Relaxed structures from a DFT study of an N vacancy near the interface of Si3N4 on the polar faces of GaN

They can include metastable forms and reference structures, such as a clean host or a free molecule. Learned potentials proposed many of the starting structures, and made any amorphous part.

A periodic cell (Ga150H42N291Si100, charge +1), relaxed in HSE06:
583
Lattice="11.0371 11.4701 0 -11.9201 11.4701 0 -0.2932 -0.2245 23.9293" pbc="T T T"
H -4.234 10.301 0.024
H 7.254 10.297 0.029
N -1.759 12.703 0.447
N 9.72 12.701 0.448
N 0.031 6.63 0.538
N -0.412 18.1 0.542
N -2.295 4.405 0.683
N -2.735 15.877 0.687
N 0.763 3.567 0.834
N 2.168 8.858 0.84
N -0.94 9.637 0.791
N -7.174 11.088 0.776
N 4.306 11.087 0.776
N -4.925 13.437 0.824
N 6.553 13.434 0.821
N -8.08 14.184 0.838
N 3.399 14.185 0.837
N 0.321 15.038 0.836
N -5.787 16.452 0.766
N 5.69 16.451 0.761
N 1.723 20.328 0.845
N -1.383 21.106 0.8
N 3.058 5.777 0.891
N -3.173 7.358 0.928
N -6.214 8.079 0.902
N 5.267 8.078 0.908
N -10.235 11.901 0.867
N 1.245 11.903 0.863
N 2.613 17.248 0.891
N -3.613 18.828 0.937
N -4.061 10.403 1.012
N 7.42 10.401 1.017
Ga -1.344 7.84 1.349
Ga -2.248 10.972 1.319
Ga 9.232 10.973 1.327
Ga -3.179 13.971 1.255
Ga 8.299 13.97 1.253
Ga 0.403 1.683 1.361
Ga -0.527 4.876 1.412
Ga 4.756 6.261 1.423
Ga 1.78 7.03 1.367
Ga 0.841 10.183 1.394
Ga -0.038 13.152 1.361
Ga -6.229 14.645 1.412
Ga 5.25 14.643 1.409
Ga -0.968 16.346 1.419
Ga 4.312 17.731 1.418
Ga 1.337 18.5 1.372
Ga -1.785 19.309 1.358
Ga 0.397 21.653 1.402
Ga 2.583 4.082 1.466
Ga -3.633 5.562 1.455
Ga -7.562 9.338 1.496
Ga 3.918 9.338 1.498
Ga -5.39 11.74 1.45
Ga 6.089 11.739 1.452
Ga -8.543 12.372 1.454
Ga 2.936 12.372 1.453
Ga 2.141 15.552 1.467
Ga -4.073 17.031 1.462
Ga -4.479 8.614 1.562
Ga 7.001 8.614 1.57
N 0.353 1.743 3.341
N -0.512 4.833 3.336
N -1.373 7.846 3.313
N -2.26 10.939 3.301
N 9.219 10.935 3.312
N -0.088 13.213 3.341
N -3.122 13.978 3.277
N 8.356 13.975 3.273
N -0.954 16.305 3.345
N -1.816 19.315 3.325
N 2.568 3.999 3.41
N -3.604 5.549 3.378
N 4.818 6.317 3.397
N 1.69 7.09 3.355
N -7.571 9.364 3.416
N 3.911 9.363 3.419
N 0.814 10.123 3.368
N -5.388 11.665 3.405
N 6.093 11.662 3.408
N -8.445 12.417 3.407
N 3.035 12.417 3.406
N -6.267 14.734 3.376
N 5.212 14.731 3.371
N 2.127 15.47 3.411
N -4.045 17.02 3.387
N 4.374 17.787 3.39
N 1.245 18.559 3.363
N 0.369 21.592 3.377
N -4.476 8.612 3.467
N 7.004 8.611 3.476
Ga 0.8 3.51 3.996
Ga -2.268 4.268 3.979
Ga 3.022 5.805 3.977
Ga -0.054 6.601 4.015
Ga -3.128 7.334 4.016
Ga 2.121 8.861 4.022
Ga -0.95 9.646 3.976
Ga -4.023 10.427 4.007
Ga 7.455 10.425 4.016
Ga -10.239 11.923 3.985
Ga 1.241 11.922 3.982
Ga -1.829 12.707 3.992
Ga 9.649 12.708 3.994
Ga -4.908 13.465 3.955
Ga 6.571 13.466 3.955
Ga -8.021 14.204 4.028
Ga 3.46 14.203 4.028
Ga 0.36 14.979 3.998
Ga -2.71 15.739 3.988
Ga -5.816 16.499 4.027
Ga 5.661 16.499 4.02
Ga 2.582 17.275 3.979
Ga -0.497 18.072 4.028
Ga -3.569 18.803 4.025
Ga 1.68 20.331 4.026
Ga -1.392 21.113 3.988
Ga -6.249 8.083 4.058
Ga 5.23 8.084 4.066
Ga -7.135 11.157 4.057
Ga 4.344 11.157 4.058
N -2.265 4.273 5.933
N 3.019 5.803 5.947
N -0.952 9.646 5.937
N -4.913 13.455 5.932
N 6.566 13.454 5.932
N -2.709 15.749 5.949
N 2.578 17.274 5.95
N -1.387 1.221 5.96
N 0.806 3.509 5.954
N -0.068 6.581 5.963
N -3.136 7.342 5.958
N -6.252 8.094 5.994
N 5.231 8.094 6.007
N -9.349 8.873 5.977
N 2.13 8.873 5.972
N -4.025 10.412 5.961
N 7.452 10.405 5.976
N -7.136 11.157 6.002
N 4.343 11.157 6.004
N -10.235 11.925 5.963
N 1.246 11.926 5.96
N -1.828 12.693 5.959
N -8.019 14.211 5.98
N 3.46 14.211 5.98
N 0.366 14.981 5.957
N -5.801 16.503 5.976
N 5.673 16.5 5.963
N -0.516 18.056 5.984
N -3.58 18.812 5.974
N -1.397 21.107 5.958
Ga 0.379 1.731 6.621
Ga -2.717 2.493 6.584
Ga 2.574 4.022 6.595
Ga -0.501 4.788 6.589
Ga -3.595 5.552 6.563
Ga 4.777 6.296 6.596
Ga 1.709 7.083 6.59
Ga -1.377 7.876 6.599
Ga -4.474 8.623 6.575
Ga 7.006 8.617 6.591
Ga -7.583 9.369 6.612
Ga 3.891 9.371 6.611
Ga -10.669 10.149 6.619
Ga 0.807 10.15 6.616
Ga -2.264 10.909 6.608
Ga 9.215 10.913 6.612
Ga -5.36 11.676 6.596
Ga 6.116 11.678 6.598
Ga -8.475 12.433 6.619
Ga 3.003 12.434 6.619
Ga -0.061 13.199 6.619
Ga -3.159 13.959 6.583
Ga -6.248 14.708 6.588
Ga 5.232 14.711 6.59
Ga 2.136 15.492 6.596
Ga -0.94 16.255 6.593
Ga -4.037 17.027 6.577
Ga 4.342 17.767 6.597
Ga 1.272 18.554 6.594
Ga -1.832 19.343 6.624
N -2.722 2.496 8.539
N -0.489 4.789 8.543
N -3.6 5.564 8.501
N -6.691 6.286 8.547
N 4.781 6.283 8.547
N 1.713 7.086 8.534
N -4.483 8.626 8.521
N -3.164 13.968 8.541
N -6.255 14.703 8.543
N 5.226 14.703 8.544
N -4.042 17.046 8.539
N 1.271 18.558 8.541
N 0.387 1.726 8.597
N 2.574 4.015 8.557
N -1.372 7.903 8.55
N 7.001 8.613 8.561
N -7.587 9.354 8.554
N 3.891 9.354 8.553
N -10.667 10.143 8.595
N 0.815 10.146 8.59
N -2.265 10.908 8.571
N 9.213 10.91 8.576
N -5.372 11.663 8.561
N 6.108 11.658 8.565
N -8.475 12.433 8.577
N 3.005 12.433 8.578
N -0.052 13.196 8.595
N 2.137 15.487 8.557
N -0.928 16.26 8.551
N -1.843 19.365 8.611
Ga -2.275 4.301 9.126
Ga -0.058 6.599 9.136
Ga -3.146 7.353 9.12
Ga -6.243 8.079 9.139
Ga 5.217 8.074 9.134
Ga -2.711 15.763 9.122
Ga -5.809 16.48 9.149
Ga -0.493 18.065 9.133
Ga -1.394 1.232 9.194
Ga 0.83 3.514 9.238
Ga -5.35 5.013 9.155
Ga 3.003 5.796 9.195
Ga -9.343 8.859 9.22
Ga 2.128 8.856 9.218
Ga -4.036 10.395 9.187
Ga 7.446 10.402 9.187
Ga -7.158 11.139 9.174
Ga 4.318 11.138 9.175
Ga -1.832 12.694 9.189
Ga -4.93 13.445 9.185
Ga 6.551 13.447 9.186
Ga -8.027 14.218 9.211
Ga 3.457 14.217 9.213
Ga 0.397 14.978 9.236
Ga 2.574 17.266 9.195
Ga -3.608 18.816 9.201
Ga -0.934 9.677 9.281
Ga -10.214 11.912 9.276
Ga 1.266 11.908 9.278
Ga -1.377 21.161 9.28
N -3.135 7.374 11.035
N -1.418 1.238 11.136
N -2.28 4.337 11.051
N -5.335 4.974 11.108
N 2.999 5.799 11.143
N -0.062 6.633 11.057
N -6.231 8.04 11.077
N 5.256 8.027 11.072
N -7.197 11.089 11.112
N 4.287 11.08 11.112
N -1.856 12.718 11.13
N -2.724 15.833 11.051
N -5.785 16.454 11.102
N 2.564 17.267 11.143
N -0.507 18.106 11.059
N 0.827 3.526 11.236
N -9.332 8.831 11.181
N 2.151 8.828 11.176
N -4.048 10.393 11.159
N 7.447 10.355 11.161
N -4.927 13.433 11.155
N 6.555 13.414 11.156
N -8.024 14.229 11.168
N 3.457 14.221 11.17
N 0.388 14.999 11.233
N -0.923 9.741 11.316
N -10.202 11.898 11.258
N 1.279 11.893 11.26
N -1.367 21.227 11.319
Ga -2.705 2.565 11.697
Ga -0.52 4.866 11.652
Ga -3.606 5.62 11.716
Ga -6.674 6.244 11.706
Ga 4.781 6.239 11.707
Ga -1.389 7.894 11.732
Ga 7.008 8.547 11.669
Ga -4.478 8.582 11.704
Ga -7.538 9.277 11.747
Ga 3.932 9.276 11.748
Ga -5.442 11.623 11.718
Ga 6.036 11.612 11.719
Ga -3.149 14.029 11.693
Ga -0.95 16.329 11.653
Ga -4.072 17.07 11.7
Ga 0.351 1.713 11.846
Ga 1.668 7.05 11.816
Ga -0.085 13.177 11.843
Ga -6.258 14.673 11.781
Ga 5.228 14.677 11.774
Ga 1.257 18.519 11.82
Ga -1.71 19.412 11.767
Ga 2.599 4.049 11.924
Ga -2.349 10.999 11.861
Ga 9.122 11.013 11.888
Ga -8.426 12.433 11.858
Ga 3.052 12.426 11.859
Ga 2.169 15.515 11.923
Ga -10.515 10.122 12.019
Ga 0.931 10.101 12.007
H 0.213 1.507 13.388
H -8.184 12.581 13.442
H 3.313 12.576 13.442
H -0.229 12.99 13.386
N -2.53 2.95 13.547
N 6.994 8.245 13.549
N -2.968 14.419 13.54
N -0.681 5.195 13.585
N -3.393 5.77 13.63
N -6.463 6.09 13.602
N 5.027 6.077 13.596
N -1.485 7.811 13.628
N -4.497 8.271 13.594
N -5.812 11.478 13.551
N 5.674 11.476 13.551
N -1.11 16.664 13.58
N -3.81 17.249 13.586
N -1.925 19.278 13.619
N 1.396 7.128 13.737
N -7.42 8.672 13.74
N 4.062 8.664 13.731
N 0.957 18.605 13.736
N 2.948 4.274 13.799
N 2.506 15.746 13.799
N -2.892 11.468 13.935
N 8.591 11.467 13.937
N -6.345 14.591 13.869
N 5.134 14.593 13.87
H -0.015 4.531 14.007
N -9.912 9.813 13.96
N 1.571 9.812 13.956
H -0.448 15.997 14.01
Si -2.321 4.571 14.078
H -7.209 9.605 14.124
H 4.272 9.595 14.121
H -5.376 14.84 14.093
H 6.103 14.847 14.091
Si -2.748 16.036 14.06
Si -3.518 18.882 14.144
Si -3.079 7.41 14.151
Si -5.982 7.598 14.194
Si 5.492 7.589 14.18
Si -0.222 6.831 14.265
Si -0.648 18.289 14.271
Si -7.371 16.101 14.362
Si 4.11 16.11 14.36
H 0.457 2.652 14.465
Si 2.38 8.332 14.478
H -2.153 10.973 14.484
H 9.329 10.979 14.495
H 0.016 14.121 14.464
Si 1.947 19.809 14.484
Si -4.515 11.176 14.622
Si 6.966 11.189 14.626
Si -6.309 12.799 14.589
Si 5.165 12.804 14.583
Si -3.075 13.182 14.708
Si 8.403 13.194 14.715
N 0.113 14.872 15.149
N 0.557 3.397 15.156
Si 2.177 3.909 15.274
Si -10.578 10.597 15.257
Si 0.901 10.595 15.252
N -4.654 12.845 15.281
N 6.824 12.846 15.284
Si 1.737 15.377 15.272
N -10.392 12.272 15.509
N 1.084 12.272 15.506
N -2.27 4.319 15.743
N -0.801 10.645 15.675
N -2.712 15.804 15.726
N -1.243 22.117 15.674
N -8.549 14.211 15.845
N 2.927 14.208 15.844
N -3.452 19.321 15.842
N -1.37 1.835 15.906
N -5.786 7.644 15.904
N 5.7 7.648 15.886
N -3.011 7.851 15.856
N -4.888 10.172 15.926
N 6.596 10.169 15.918
N -7.257 11.934 15.904
N 4.221 11.933 15.898
N -1.814 13.308 15.902
N -0.391 6.78 16.012
N -0.836 18.252 16.008
N -7.215 16.297 16.088
N 4.257 16.297 16.089
Si -0.86 3.459 16.173
N -8.673 8.038 16.168
N 2.811 8.037 16.162
Si -1.306 14.93 16.166
Si -0.093 0.804 16.283
Si -0.537 12.271 16.281
Si -8.893 12.649 16.281
Si 2.583 12.646 16.278
H -2.873 16.585 16.346
H -2.437 5.102 16.359
N 1.95 5.253 16.403
Si -4.441 8.584 16.438
Si 7.039 8.586 16.437
N 1.505 16.722 16.401
Si -1.673 7.577 16.897
Si -7.101 7.925 16.9
Si 4.382 7.924 16.89
N -10.19 10.02 16.892
N 1.293 10.022 16.889
Si -6.203 10.863 16.921
Si 5.276 10.864 16.914
Si -2.116 19.05 16.897
Si -7.385 14.807 16.986
Si 4.089 14.807 16.984
H -5.503 13.519 17.069
H 5.972 13.52 17.066
Si 3.445 5.391 17.204
Si 0.492 5.748 17.155
Si 3 16.861 17.205
Si 0.05 17.215 17.156
Si -0.36 10.194 17.296
Si -0.805 21.666 17.296
N -7.234 9.575 17.519
N 4.252 9.572 17.512
N -0.408 4.211 17.613
Si -8.966 9.161 17.599
Si 2.516 9.159 17.594
N -0.859 15.684 17.606
N -6.232 13.82 17.719
N 5.242 13.819 17.716
H -4.665 6.048 17.842
H -5.109 17.517 17.84
N -1.174 8.91 17.933
N -9.328 12.826 17.924
N 2.15 12.823 17.923
N -1.622 20.382 17.929
N -0.141 0.311 18.001
N -0.583 11.781 17.999
N -2.076 6.427 18.09
N 4.071 6.697 18.094
N 7.087 8.764 18.147
N -2.522 17.898 18.084
N 3.619 18.166 18.099
N 3.501 4.001 18.203
N -4.396 8.766 18.151
N -5.076 11.587 18.174
N 6.402 11.586 18.168
N 3.054 15.469 18.201
H -9.871 12.085 18.338
H 1.608 12.081 18.336
N 0.605 6.746 18.584
N 0.159 18.217 18.581
H -3.188 13.611 18.702
H 8.292 13.614 18.7
Si -3.546 5.989 18.798
Si -3.991 17.458 18.797
Si -4.11 10.359 18.877
Si 7.369 10.36 18.875
Si -9.24 14.196 18.941
Si 2.236 14.194 18.94
N -1.822 2.207 19.118
Si -1.414 3.889 19.051
N -2.264 13.676 19.117
Si -1.857 15.356 19.051
Si -6.02 12.745 19.154
Si 5.457 12.745 19.151
N -3.12 4.424 19.34
N -9.368 8.843 19.33
N 2.116 8.844 19.327
N -3.562 15.894 19.339
Si -1.11 0.683 19.42
Si -0.908 6.511 19.375
Si -1.551 12.151 19.419
Si -1.353 17.98 19.373
N -2.499 10.67 19.493
N 8.979 10.671 19.491
Si -1.369 9.294 19.633
Si -1.813 20.765 19.634
Si -4.974 8.121 19.717
Si 6.505 8.121 19.716
Si 4.28 6.274 19.82
Si 3.836 17.744 19.822
Si 1.606 7.263 19.933
Si 1.161 18.733 19.934
N 1.31 3.028 19.969
N -6.939 11.397 19.953
N 4.54 11.396 19.95
N 0.866 14.498 19.968
N -0.542 4.976 20.075
N -8.091 13.754 20.115
N 3.386 13.753 20.113
N -0.985 16.445 20.071
N -3.979 6.856 20.247
N -6.49 16.37 20.176
N 4.986 16.369 20.175
N -4.42 18.326 20.245
N 2.568 5.86 20.264
N -1.582 7.772 20.315
N -6.582 7.922 20.266
N 4.898 7.923 20.264
N -4.836 9.75 20.315
N 6.644 9.75 20.312
N 2.122 17.328 20.265
N -2.025 19.241 20.312
Si -4.365 4.043 20.437
N -5.516 13.947 20.364
N 5.961 13.947 20.36
Si -4.807 15.514 20.439
N -9.777 11.787 20.501
N 1.702 11.788 20.501
Si 1.131 4.656 20.611
N -0.022 9.888 20.577
Si -9.757 10.061 20.572
Si 1.723 10.061 20.569
Si 0.688 16.125 20.612
N -0.466 21.358 20.578
Si -6.693 9.736 20.799
Si 4.785 9.736 20.798
Si -8.143 12.195 20.8
Si 3.336 12.194 20.799
Si -7.019 14.83 20.759
Si 4.459 14.829 20.756
N -0.484 0.932 21.137
Si 1.136 1.598 21.053
H -0.38 10.698 21.097
N -0.926 12.402 21.137
Si 0.693 13.068 21.053
H -0.824 22.17 21.095
Si -2.785 7.369 21.468
N 0.698 7.359 21.544
H 0.152 8.218 21.494
Si -3.227 18.838 21.468
N 0.252 18.829 21.544
H -0.293 19.688 21.494
N -8.336 9.885 21.665
N 3.144 9.886 21.663
Si -4.213 10.087 21.914
Si 7.265 10.087 21.912
N -4.114 4.298 22.174
N -3.546 11.744 22.152
N 7.933 11.743 22.152
N -4.555 15.77 22.176
N 0.777 4.826 22.32
N -3.278 8.737 22.322
N 8.2 8.736 22.32
N 0.332 16.297 22.321
N -1.932 6.022 22.359
N -5.945 10.144 22.398
N 5.534 10.143 22.396
N -7.4 15.098 22.415
N 4.078 15.097 22.413
N -2.374 17.493 22.36
Si -1.668 1.252 22.506
N 1.678 2.298 22.539
N -1.354 3.027 22.525
H -4.35 12.287 22.483
H 7.13 12.285 22.485
N -7.844 12.404 22.475
N 3.634 12.404 22.474
Si -2.11 12.724 22.505
N 1.236 13.769 22.538
N -1.797 14.499 22.526
H -5.989 6.113 22.563
H 5.492 6.114 22.566
Si -0.166 6.231 22.64
Si -0.609 17.702 22.643
Si -2.507 4.392 22.837
Si -2.949 15.863 22.84
Si -6.132 16.187 22.943
Si 5.346 16.186 22.939
Si 0.381 3.349 23.041
Si -7.423 10.824 22.955
Si 4.057 10.824 22.954
Si -8.491 13.871 23.046
Si 2.987 13.871 23.045
Si -0.061 14.82 23.042
H 1.932 8.636 23.75
H -1.302 9.397 23.701
H -1.745 20.866 23.711
H -3.517 7.292 23.849
H -6.468 7.907 23.813
H 5.015 7.906 23.819
H 1.482 20.105 23.755
H -3.956 18.761 23.857
